Relaxed surfaces of Ba4Ga2O7 (P21/c)

Miller indices refer to the conventional cell with roughly a = 17.7 Å, b = 10.7 Å, c = 7.3 Å, beta = 99.0°. A slab's termination, or an adsorbate's site, needn't be the most stable one. Unless it was free, the lattice is the bulk crystal's, which may come from another functional.

A (100) slab (24 Ba, 12 Ga and 42 O atoms), relaxed in r2SCAN with the first 32 atoms held:
78
Lattice="7.2929 0 0 0 10.6853 0 0 0 32.5945" pbc="T T F"
O 5.841 6.073 12.138
O 2.195 9.955 12.138
O 0.927 1.975 12.865
O 4.573 3.367 12.865
O 2.565 5.714 13.586
O 6.211 10.314 13.586
Ba 6.316 2.288 14.676
Ba 2.67 3.054 14.676
Ba 5.122 5.829 14.767
Ba 1.475 10.199 14.767
O 3.803 0.657 14.945
O 0.157 4.686 14.945
Ga 1.466 5.983 15.03
Ga 5.113 10.045 15.03
O 0.92 7.687 15.363
O 4.567 8.341 15.363
O 1.141 1.89 16.413
O 4.788 3.453 16.413
O 6.106 0.025 16.559
O 2.459 5.317 16.559
Ba 2.908 7.87 17.466
Ba 6.555 8.158 17.466
Ga 0.255 0.759 17.573
Ga 3.901 4.583 17.573
Ba 3.749 1.117 17.726
Ba 0.103 4.225 17.726
O 5.035 6.025 17.835
O 1.388 10.003 17.835
O 7.051 1.718 19.042
O 3.404 3.625 19.042
O 1.188 7.061 19.238
O 4.835 8.967 19.238
O 3.519 6.983 8.32
O 7.166 9.045 8.32
O 5.042 0.824 8.688
O 1.395 4.519 8.688
Ba 0.019 2.326 8.81
Ba 3.666 3.017 8.81
Ba 6.021 6.776 8.947
Ba 2.375 9.252 8.947
Ga 2.352 5.972 9.263
Ga 5.998 10.056 9.263
O 2.206 1.549 10.129
O 5.853 3.794 10.129
O 1.348 7.109 10.378
O 4.995 8.919 10.378
O 7.001 0.246 10.655
O 3.354 5.096 10.655
Ga 1.256 0.78 11.536
Ga 4.902 4.562 11.536
Ba 4.587 0.839 11.787
Ba 0.94 4.503 11.787
Ba 3.425 7.587 12.053
Ba 7.071 8.441 12.053
O 3.267 0.652 20.593
O 6.913 4.691 20.593
Ba 4.61 6.425 20.566
Ba 0.964 9.603 20.566
Ba 5.393 2.451 20.81
Ba 1.747 2.891 20.81
Ga 0.789 6.138 20.771
Ga 4.436 9.89 20.771
O 2.364 5.499 21.565
O 6.011 10.529 21.565
O 7.286 7.276 22.006
O 3.639 8.752 22.006
O 0.042 2.172 22.789
O 3.689 3.17 22.789
Ga 6.732 0.516 23.262
Ga 3.086 4.826 23.262
O 4.484 6.027 23.499
O 0.838 10.001 23.499
Ba 3.055 0.845 23.589
Ba 6.702 4.497 23.589
Ba 2.029 7.664 23.624
Ba 5.675 8.364 23.624
O 5.303 0.142 24.337
O 1.656 5.201 24.337

A (010) slab (24 Ba, 12 Ga and 42 O atoms), relaxed in r2SCAN with the first 34 atoms held:
78
Lattice="7.2929 0 0 2.7006 17.5146 0 0 0 26.1967" pbc="T T F"
Ba 5.817 4.384 10.913
Ga 2.18 4.647 11.067
O 5.905 7.452 11.109
O 6.504 12.952 11.084
O 5.098 1.756 11.157
Ga 2.955 10.324 11.186
Ga 4.007 16.357 11.214
Ba 7.412 16.154 11.321
Ba 6.45 10.171 11.544
O 2.341 0.114 12.088
O 2.458 8.855 12.145
O 3.842 11.484 12.317
O 3.628 15.032 12.402
Ba 7.505 1.685 12.717
Ba 9.017 13.222 12.715
O 2.726 4.981 12.771
Ba 8.031 7.083 12.954
Ba 4.385 7.083 13.243
O 6.373 4.981 13.426
Ba 3.858 1.685 13.48
Ba 5.37 13.222 13.481
O 7.274 15.032 13.794
O 7.488 11.484 13.88
O 5.988 0.114 14.109
O 6.105 8.855 14.052
Ba 2.803 10.171 14.652
Ba 3.765 16.154 14.876
O 1.452 1.756 15.04
Ga 6.602 10.324 15.011
Ga 7.653 16.357 14.983
Ga 5.827 4.647 15.13
O 2.258 7.452 15.087
O 2.857 12.952 15.113
Ba 2.171 4.384 15.283
Ba 8.789 10.434 8.035
Ba 0.898 4.111 8.238
O 7.032 12.175 8.281
Ba 9.659 16.115 8.285
O 7.368 1.734 8.516
O 6.397 5.7 8.707
O 8.084 8.377 8.878
O 7.62 17.505 8.904
Ba 2.719 1.295 9.635
Ba 3.428 7.432 9.62
O 3.828 10.023 9.595
O 4.678 15.823 9.59
Ga 6.123 1.131 9.713
O 3.344 4.462 9.66
Ga 7.106 7.078 9.676
Ba 4.448 13.106 9.732
Ga 7.797 12.835 9.77
O 8.986 14.227 9.783
O 8.737 11.319 10.547
O 1.247 6.197 10.569
O 9.763 17.319 10.738
O 0.981 3.257 10.812
O 4.628 3.257 15.385
O 6.117 17.319 15.459
O 4.894 6.197 15.628
O 5.091 11.319 15.65
Ga 4.151 12.835 16.426
O 5.339 14.227 16.414
Ga 2.477 1.131 16.484
O 6.991 4.462 16.537
Ga 3.46 7.078 16.521
Ba 8.094 13.106 16.465
Ba 6.365 1.295 16.562
Ba 7.074 7.432 16.577
O 7.474 10.023 16.602
O 8.325 15.823 16.606
O 4.437 8.377 17.319
O 3.974 17.505 17.293
O 2.751 5.7 17.49
O 3.722 1.734 17.68
O 3.385 12.175 17.916
Ba 6.012 16.115 17.912
Ba 4.544 4.111 17.959
Ba 5.142 10.434 18.162

A (001) slab (48 Ba, 24 Ga and 84 O atoms), relaxed in r2SCAN with the first 69 atoms held:
156
Lattice="10.6853 0 0 0 17.7215 0 0 0 30.9154" pbc="T T F"
O 4.971 13.836 12.435
O 0.657 3.93 12.704
O 3.625 8.04 12.934
O 0.682 9.457 12.95
O 0.73 15.21 13.021
Ba 0.894 0.627 13.114
O 3.367 1.757 13.148
Ba 1.117 6.686 13.074
Ga 4.583 6.512 13.201
O 9.024 17.079 13.161
Ga 4.556 0.389 13.321
Ga 4.703 12.241 13.3
Ba 0.486 12.502 13.331
O 8.795 10.824 13.411
O 8.341 4.227 13.522
O 2.999 11.828 13.789
O 3.453 5.23 13.901
Ba 5.829 3.553 13.98
Ga 10.045 3.814 14.011
Ga 9.899 15.666 13.99
Ga 9.926 9.542 14.11
Ba 6.46 9.368 14.237
O 8.71 14.298 14.163
Ba 6.237 15.428 14.198
O 3.682 16.697 14.15
O 6.073 0.845 14.291
O 6.025 6.598 14.361
O 8.967 8.015 14.377
O 5.999 12.125 14.608
O 10.314 2.219 14.876
Ba 2.288 3.28 15.147
Ba 2.527 9.497 15.108
O 0.025 5.173 15.226
Ba 2.29 14.912 15.41
Ba 8.395 0.586 15.505
O 0 16.61 15.458
O 10.66 10.326 15.69
Ba 8.158 6.001 15.808
Ba 8.397 12.219 15.769
O 0.371 13.28 16.039
O 4.686 3.374 16.308
O 1.718 7.484 16.538
O 4.66 8.901 16.554
O 4.613 14.654 16.625
Ba 4.449 0.071 16.717
Ba 4.225 6.131 16.678
O 1.975 1.201 16.752
Ga 0.759 5.957 16.805
O 7.003 16.524 16.765
Ga 0.64 11.685 16.904
Ba 4.856 11.946 16.935
Ga 0.786 17.555 16.925
O 7.233 10.269 17.015
O 7.687 3.671 17.126
O 2.344 11.272 17.393
O 1.89 4.674 17.505
Ba 10.199 2.997 17.584
Ga 5.983 3.258 17.615
Ga 6.129 15.11 17.594
Ga 6.102 8.987 17.714
Ba 9.568 8.812 17.841
O 7.318 13.742 17.767
Ba 9.791 14.872 17.802
O 1.661 16.141 17.754
O 9.955 0.289 17.895
O 10.003 6.042 17.965
O 7.061 7.459 17.981
O 10.029 11.569 18.211
O 5.714 1.663 18.48
Ba 2.34 10.596 8.041
Ba 2.251 15.368 8.217
Ba 8.43 13.095 8.476
O 10.646 14.365 8.57
O 10.667 11.304 8.687
Ba 4.934 1.802 8.953
O 5.029 4.505 9.032
O 1.907 8.59 9.301
O 4.496 10.186 9.341
O 2.358 2.021 9.386
O 4.439 15.563 9.396
O 6.754 0.077 9.495
Ga 0.533 12.858 9.542
O 2.386 12.923 9.498
Ba 4.457 6.967 9.605
O 7.25 11.428 9.844
Ga 1.135 0.866 9.872
Ga 0.993 7.206 9.906
Ba 4.962 13.056 9.96
O 1.422 16.822 10.02
O 7.206 14.801 10.162
Ga 6.001 16.278 10.157
O 7.939 4.622 10.331
O 1.994 5.791 10.276
Ba 10.265 4 10.399
Ga 6.174 4.34 10.446
Ga 6.024 10.132 10.399
O 10.309 1.308 10.72
O 10.126 7.212 10.745
Ba 9.406 9.843 10.681
O 6.851 8.589 10.82
Ba 9.717 15.78 10.761
O 10.045 12.938 10.971
O 5.67 2.737 11.22
Ba 3.122 3.754 11.466
O 5.321 5.679 11.632
Ba 2.874 9.99 11.61
Ba 7.609 1.098 11.723
Ba 3.114 15.561 11.853
O 5.372 17.014 11.873
O 5.318 10.983 11.987
Ba 7.89 6.56 12.138
Ba 7.65 12.784 12.239
Ba 2.995 2.698 18.799
O 5.341 4.532 18.888
Ba 2.789 9.046 18.884
O 5.392 16.16 19.039
Ba 7.675 0.01 19.115
O 5.296 9.857 19.188
Ba 2.991 14.194 19.173
Ba 7.846 5.45 19.387
Ba 7.6 11.597 19.556
O 5.143 12.816 19.576
O 0.612 3.093 19.884
O 3.783 6.892 20.047
O 0.483 14.212 20.015
O 0.557 8.555 20.116
Ba 1.231 5.66 20.353
O 8.591 15.8 20.379
Ga 4.666 5.379 20.514
O 8.403 9.231 20.451
O 2.793 11.174 20.491
Ga 4.576 11.33 20.522
Ba 0.372 11.609 20.625
O 3.476 0.832 20.69
Ba 1.24 16.786 20.692
Ga 4.614 17.068 20.658
Ga 9.721 8.173 20.935
Ba 5.776 2.428 21.029
O 8.304 3.004 21.002
Ba 6.341 14.476 21.142
Ga 10.099 2.674 21.227
O 3.503 4.066 21.152
Ga 9.74 14.539 21.201
O 3.673 15.61 21.18
Ba 6.008 8.48 21.266
O 8.762 13.018 21.333
O 6.221 5.489 21.53
O 9.459 6.521 21.502
O 6.208 17.578 21.483
O 5.755 10.869 21.779
O 10.593 1.014 21.868
Ba 2.126 2.421 22.458
O 10.364 15.625 22.539
O 0.03 3.865 22.559
Ba 8.704 17.295 22.651
Ba 8.448 4.857 22.912
